Relaxed surfaces of MoAgRbS4 (I-4)

Miller indices refer to the conventional cell with roughly a = 8.0 Å, c = 5.8 Å. A slab's termination, or an adsorbate's site, needn't be the most stable one. Unless it was free, the lattice is the bulk crystal's, which may come from another functional.

A (100) slab (4 Ag, 4 Mo, 4 Rb and 16 S atoms), relaxed in r2SCAN+rVV10:
28
Lattice="5.7608 0 0 0 7.9583 0 0 0 31.0658" pbc="T T F"
S 4.538 7.032 7.908
S 1.166 1.639 8.574
Ag 2.869 0.04 9.508
Mo 5.753 0.005 9.489
Rb 4.4 3.995 9.674
S 1.21 6.347 10.403
S 4.57 0.912 11.135
S 1.686 3.067 11.935
S 4.082 5.606 12.634
Rb 1.414 7.955 13.49
Ag 0.003 3.984 13.561
Mo 2.883 3.988 13.553
S 4.075 2.372 14.479
S 1.689 4.915 15.166
S 4.569 7.022 15.9
S 1.194 1.607 16.587
Mo 0.002 7.949 17.513
Ag 2.883 7.954 17.504
Rb 4.294 3.982 17.576
S 1.202 6.332 18.432
S 4.566 0.912 19.131
S 1.69 3.067 19.93
S 4.091 5.59 20.663
Rb 1.519 7.942 21.391
Ag 5.75 3.939 21.558
Mo 2.873 3.974 21.577
S 4.047 2.34 22.491
S 1.657 4.905 23.158

A (110) slab (6 Ag, 6 Mo, 6 Rb and 24 S atoms), relaxed in r2SCAN+rVV10:
42
Lattice="5.7608 0 0 0 11.2547 0 0 0 32.782" pbc="T T F"
Rb 4.25 8.493 8.43
S 4.57 0.543 8.888
S 1.679 6.218 9.014
S 1.249 9.544 10.209
S 4.061 3.891 10.255
Mo 0.021 0.088 10.68
Ag 2.9 0.131 10.721
Mo 2.862 5.643 10.806
Ag 5.75 5.644 10.8
S 1.183 1.883 11.162
S 4.058 7.41 11.434
S 4.593 10.848 12.486
S 1.659 5.087 12.572
Rb 1.34 8.474 13.55
Rb 4.374 2.815 13.587
S 1.695 0.514 14.6
S 4.574 6.09 14.594
S 1.208 3.823 15.931
S 4.086 9.467 15.871
Ag 0.011 0 16.391
Mo 2.891 0 16.391
Mo 0.013 5.627 16.391
Ag 2.889 5.627 16.391
S 4.086 1.787 16.911
S 1.208 7.431 16.851
S 4.574 5.165 18.188
S 1.695 10.74 18.182
Rb 1.34 2.78 19.232
Rb 4.374 8.44 19.195
S 1.659 6.168 20.21
S 4.593 0.407 20.296
S 4.058 3.845 21.348
S 1.183 9.371 21.62
Mo 2.862 5.612 21.976
Ag 5.75 5.61 21.982
Ag 2.9 11.123 22.061
Mo 0.021 11.166 22.102
S 4.061 7.364 22.527
S 1.249 1.71 22.573
S 1.679 5.036 23.768
S 4.57 10.711 23.894
Rb 4.25 2.762 24.352

A (310) slab (5 Ag, 5 Mo, 5 Rb and 20 S atoms), relaxed in r2SCAN+rVV10 with the first 16 atoms held:
35
Lattice="5.7608 0 0 2.8804 12.5831 0 0 0 29.6146" pbc="T T F"
Ag 2.88 7.55 12.291
Mo 5.761 7.55 12.291
S 6.957 5.726 12.658
S 1.684 2.149 12.983
Rb 4.321 11.325 13.549
S 4.565 7.917 14.115
S 4.076 4.341 14.44
Mo 2.88 2.517 14.807
Ag 5.761 2.517 14.807
S 4.076 0.693 15.175
S 7.445 9.699 15.5
Rb 1.44 6.292 16.066
S 1.684 2.884 16.631
S 4.076 11.891 16.956
Mo 2.88 10.066 17.324
Ag 5.761 10.066 17.324
S 7.523 12.532 8.076
S 1.28 2.066 9.619
Mo 0.082 0.202 9.875
Ag 2.957 0.177 9.892
S 4.153 10.951 10.142
S 4.563 7.196 10.484
Rb 4.23 3.768 10.974
S 4.643 0.455 11.748
S 6.951 9.368 11.944
S 4.077 8.224 17.608
S 4.547 4.64 18.141
Rb 4.39 1.294 18.345
S 7.447 10.423 19.192
S 6.95 6.724 19.676
Ag 2.833 4.835 19.949
Mo 5.722 4.891 19.991
S 1.121 3.037 20.289
Rb 4.092 8.422 20.78
S 4.498 5.222 21.804

A (130) slab (5 Ag, 5 Mo, 5 Rb and 20 S atoms), relaxed in r2SCAN+rVV10 with the first 12 atoms held:
35
Lattice="5.7608 0 0 2.8804 12.5831 0 0 0 28.7435" pbc="T T F"
S 4.565 11.305 12.983
Rb 4.321 1.258 13.113
S 4.076 6.422 13.094
S 6.957 8.678 13.133
S 1.684 3.795 13.244
Ag 2.88 10.066 14.372
Mo 5.761 10.066 14.372
S 4.565 3.755 15.5
S 1.196 1.128 15.65
Rb 1.44 6.292 15.63
S 6.957 11.455 15.61
S 4.565 8.828 15.76
S 4.603 1.162 8.109
S 4.144 11.167 8.175
Mo 2.915 12.497 9.435
Ag 5.793 12.531 9.472
S 1.676 6.287 10.46
S 4.062 3.669 10.611
Rb 4.398 8.831 10.573
S 1.202 1.29 10.734
S 7.475 11.196 10.81
Mo 2.874 5.04 11.831
Ag 5.762 5.016 11.834
Ag 2.885 2.506 16.851
Mo 5.759 2.509 16.88
Rb 4.234 11.26 17.918
S 1.209 3.904 18.132
S 3.974 6.412 18.125
S 7.317 8.967 18.136
S 4.561 1.27 18.307
Mo 2.782 7.713 19.47
Ag 5.669 7.669 19.485
Rb 4.182 4.03 20.209
S 3.994 9.072 20.714
S 1.62 6.379 20.821
